Relaxed structures: Fd-3m Si(110) on Pa-3 RuTe2(110)

3 cells of Si(110) on 1 of RuTe2(110), with [1-1-2] along [001]; the film is strained by −3.5% and −3.5% in the plane and +2.4% along its normal. The learned potential PET-MAD placed the film on the substrate, for up to three pairs of terminations. DFT then relaxed up to 6 Å on each side of the interface, with the rest of the substrate held and the rest of the film rigid, and the same atoms of each slab alone.

The interface (H6Ru20Si72Te40), relaxed in r2SCAN+rVV10:
138
Lattice="6.4169 0 0 0 9.0749 0 0 0 60.48" pbc="T T F"
Te 2.891 9.025 6.971
Te 5.699 1.114 8.026
Te 0.91 3.412 8.069
Ru 3.205 2.182 8.242
Ru 3.142 6.891 8.299
Te 4.08 4.56 9.11
Te 0.74 6.814 9.143
Te 2.368 1.148 10.395
Ru 0.025 4.544 10.358
Te 4.03 7.927 10.41
Ru 6.405 9.067 10.354
Te 5.598 2.277 11.453
Te 2.407 4.547 11.477
Ru 3.208 2.269 12.622
Te 5.603 5.655 12.622
Ru 3.208 6.806 12.622
Te 0.814 7.957 12.622
Te 4.022 0 13.74
Te 0.814 2.269 13.774
Ru 0 0 14.891
Te 4.022 3.386 14.891
Ru 0 4.537 14.891
Te 2.395 5.688 14.891
Te 2.395 0 16.042
Te 5.603 6.806 16.009
Te 5.603 1.118 17.16
Ru 3.208 2.269 17.16
Te 0.814 3.42 17.16
Ru 3.208 6.806 17.16
Te 4.022 4.537 18.278
Te 0.814 6.806 18.311
Ru 0 0 19.429
Te 2.395 1.151 19.429
Ru 0 4.537 19.429
Te 4.022 7.924 19.429
Te 5.603 2.269 20.546
Te 2.395 4.537 20.58
Ru 3.208 2.269 21.697
Te 5.603 5.655 21.697
Ru 3.208 6.806 21.697
Te 0.814 7.957 21.697
Te 4.022 0 22.815
Te 0.814 2.269 22.848
Ru 0.002 0.008 23.95
Te 4.03 3.402 23.965
Ru 0.006 4.546 23.962
Te 2.395 5.7 23.973
Te 5.628 6.795 25.113
Te 2.387 9.072 25.114
Te 5.614 1.162 26.146
Ru 3.21 2.304 26.248
Te 0.818 3.48 26.259
Ru 3.193 6.779 26.284
Te 3.983 4.557 27.393
Te 0.83 6.749 27.488
Ru 0.045 9.034 28.346
Te 2.315 1.132 28.406
Te 4.095 8.024 28.426
Ru 6.309 4.566 28.624
Te 5.476 2.233 29.404
Si 2.112 4.549 30.177
Si 4.698 5.08 30.421
Si 0.255 8.293 30.644
Si 2.47 2.318 30.774
Si 4.575 7.335 30.902
Si 0.389 1.408 31.325
Si 1.39 5.097 32.471
Si 5.532 4.538 32.603
Si 1.273 7.398 32.561
Si 3.491 1.441 32.691
Si 3.417 8.207 32.707
Si 5.601 2.282 33.022
Si 2.337 4.474 34.569
Si 4.539 5.2 34.624
Si 0.286 8.146 34.592
Si 2.429 2.176 34.651
Si 4.495 7.491 34.654
Si 0.292 1.367 34.781
Si 3.435 1.427 36.616
Si 5.613 2.156 36.616
Si 5.574 4.452 36.616
Si 1.335 5.181 36.616
Si 1.296 7.478 36.616
Si 3.474 8.206 36.616
Si 0.227 1.427 38.582
Si 2.405 2.156 38.582
Si 2.366 4.452 38.582
Si 4.544 5.181 38.582
Si 4.505 7.478 38.582
Si 0.266 8.206 38.582
Si 3.435 1.427 40.548
Si 5.613 2.156 40.548
Si 5.574 4.452 40.548
Si 1.335 5.181 40.548
Si 1.296 7.478 40.548
Si 3.474 8.206 40.548
Si 0.227 1.427 42.514
Si 2.405 2.156 42.514
Si 2.366 4.452 42.514
Si 4.544 5.181 42.514
Si 4.505 7.478 42.514
Si 0.266 8.206 42.514
Si 3.435 1.427 44.48
Si 5.613 2.156 44.48
Si 5.574 4.452 44.48
Si 1.335 5.181 44.48
Si 1.296 7.478 44.48
Si 3.474 8.206 44.48
Si 0.227 1.427 46.446
Si 2.405 2.156 46.446
Si 2.366 4.452 46.446
Si 4.544 5.181 46.446
Si 4.505 7.478 46.446
Si 0.266 8.206 46.446
Si 3.438 1.431 48.405
Si 5.613 2.16 48.403
Si 5.577 4.456 48.405
Si 1.335 5.185 48.403
Si 1.299 7.481 48.405
Si 3.474 8.21 48.403
Si 0.223 1.438 50.365
Si 2.408 2.161 50.363
Si 2.362 4.463 50.365
Si 4.547 5.186 50.363
Si 4.501 7.488 50.365
Si 0.269 8.211 50.363
Si 3.435 1.438 52.328
Si 5.613 2.167 52.329
Si 5.574 4.463 52.328
Si 1.335 5.192 52.329
Si 1.296 7.488 52.328
Si 3.474 8.216 52.329
H 6.373 1.632 53.498
H 2.676 1.978 53.494
H 2.095 4.657 53.498
H 4.815 5.003 53.494
H 4.234 7.682 53.498
H 0.537 8.028 53.494

The strained slab of Fd-3m Si(110) alone (H6Si72), relaxed in r2SCAN+rVV10:
78
Lattice="6.4169 0 0 0 9.0749 0 0 0 38.4" pbc="T T F"
Si 0.033 1.625 7.646
Si 2.172 4.65 7.646
Si 4.311 7.675 7.647
Si 2.045 2.474 8.424
Si 4.184 5.498 8.425
Si 6.323 8.524 8.425
Si 5.664 2.173 9.846
Si 1.387 5.198 9.846
Si 3.525 8.223 9.846
Si 3.461 1.459 9.949
Si 5.6 4.484 9.949
Si 1.322 7.509 9.949
Si 0.236 1.467 11.871
Si 2.428 2.189 11.92
Si 2.375 4.492 11.871
Si 4.567 5.214 11.92
Si 4.514 7.517 11.871
Si 0.289 8.239 11.92
Si 3.464 1.451 13.868
Si 5.642 2.179 13.868
Si 5.603 4.476 13.868
Si 1.364 5.205 13.868
Si 1.325 7.501 13.868
Si 3.503 8.229 13.868
Si 0.256 1.451 15.835
Si 2.433 2.179 15.834
Si 2.395 4.476 15.835
Si 4.572 5.205 15.834
Si 4.534 7.501 15.835
Si 0.294 8.229 15.834
Si 3.464 1.451 17.801
Si 5.642 2.179 17.8
Si 5.603 4.476 17.801
Si 1.364 5.205 17.8
Si 1.325 7.501 17.801
Si 3.503 8.229 17.8
Si 0.256 1.451 19.767
Si 2.433 2.179 19.767
Si 2.395 4.476 19.767
Si 4.572 5.205 19.767
Si 4.534 7.501 19.767
Si 0.294 8.229 19.767
Si 3.464 1.451 21.733
Si 5.642 2.179 21.733
Si 5.603 4.476 21.733
Si 1.364 5.205 21.733
Si 1.325 7.501 21.733
Si 3.503 8.229 21.733
Si 0.256 1.451 23.699
Si 2.433 2.179 23.699
Si 2.395 4.476 23.699
Si 4.572 5.205 23.699
Si 4.534 7.501 23.699
Si 0.294 8.229 23.699
Si 3.466 1.454 25.657
Si 5.642 2.184 25.655
Si 5.605 4.479 25.657
Si 1.364 5.209 25.655
Si 1.327 7.504 25.657
Si 3.503 8.234 25.655
Si 0.251 1.462 27.617
Si 2.437 2.185 27.616
Si 2.39 4.487 27.617
Si 4.576 5.21 27.616
Si 4.529 7.512 27.617
Si 0.298 8.235 27.616
Si 3.464 1.461 29.58
Si 5.641 2.19 29.581
Si 5.603 4.486 29.58
Si 1.363 5.215 29.581
Si 1.325 7.511 29.58
Si 3.502 8.24 29.581
H 2.704 2.001 30.747
H 4.843 5.026 30.747
H 0.566 8.051 30.747
H 6.402 1.656 30.75
H 2.124 4.681 30.75
H 4.263 7.706 30.75
